Relaxed crystal structures

GeAs2 (Pbam), relaxed in r2SCAN+rVV10:
{"group": "Pbam", "cell": {"a": 10.318, "b": 14.992, "c": 3.724}, "sites": [["Ge", "4g", 0.0835, 0.141, 0], ["Ge", "4h", 0.1993, 0.7672, 0.5], ["As", "4g", 0.1528, 0.2957, 0], ["As", "4g", 0.226, 0.5423, 0], ["As", "4h", 0.0576, 0.8985, 0.5], ["As", "4h", 0.1029, 0.6132, 0.5]]}

BaAsF (Cmcm), relaxed in r2SCAN+rVV10:
{"group": "Cmcm", "cell": {"a": 4.471, "b": 14.614, "c": 4.336}, "sites": [["Ba", "4c", 0, 0.1503, 0.25], ["As", "4c", 0, 0.4586, 0.25], ["F", "4c", 0, 0.7463, 0.25]]}

BaAsF (P21/m), relaxed in r2SCAN+rVV10:
{"group": "P2_1/m", "cell": {"a": 6.242, "b": 6.17, "c": 8.1, "beta": 86.26}, "sites": [["Ba", "2e", 0.0145, 0.75, 0.3291], ["Ba", "2e", 0.5133, 0.25, 0.2997], ["As", "4f", 0.1954, 0.0463, -0.0014], ["F", "4f", 0.2617, -0.001, 0.5006]]}

ScAsS (P4/nmm), relaxed in r2SCAN+rVV10:
{"group": "P4/nmm", "origin": 2, "cell": {"a": 3.667, "c": 8.036}, "sites": [["Sc", "2c", 0.25, 0.25, 0.2921], ["As", "2a", 0.75, 0.25, 0], ["S", "2c", 0.25, 0.25, 0.624]]}

InAsSe (Pbam), relaxed in r2SCAN+rVV10:
{"group": "Pbam", "cell": {"a": 10.427, "b": 16.084, "c": 3.861}, "sites": [["In", "4g", 0.0973, 0.1185, 0], ["In", "4h", 0.1836, 0.7531, 0.5], ["Se", "4g", 0.1485, 0.2796, 0], ["As", "4g", 0.1896, 0.5327, 0], ["Se", "4h", 0.0716, 0.9003, 0.5], ["As", "4h", 0.0761, 0.6033, 0.5]]}

YAsS (Pnma), relaxed in r2SCAN+rVV10:
{"group": "Pnma", "cell": {"a": 16.944, "b": 3.802, "c": 3.834}, "sites": [["Y", "4c", 0.1456, 0.25, 0.235], ["As", "4c", 0.0012, 0.25, 0.719], ["S", "4c", 0.313, 0.25, 0.2374]]}

ScAsS (Pnma), relaxed in r2SCAN+rVV10:
{"group": "Pnma", "cell": {"a": 16.089, "b": 3.663, "c": 3.669}, "sites": [["Sc", "4c", 0.1461, 0.25, 0.2374], ["As", "4c", 0.0006, 0.25, 0.7328], ["S", "4c", 0.3119, 0.25, 0.2401]]}
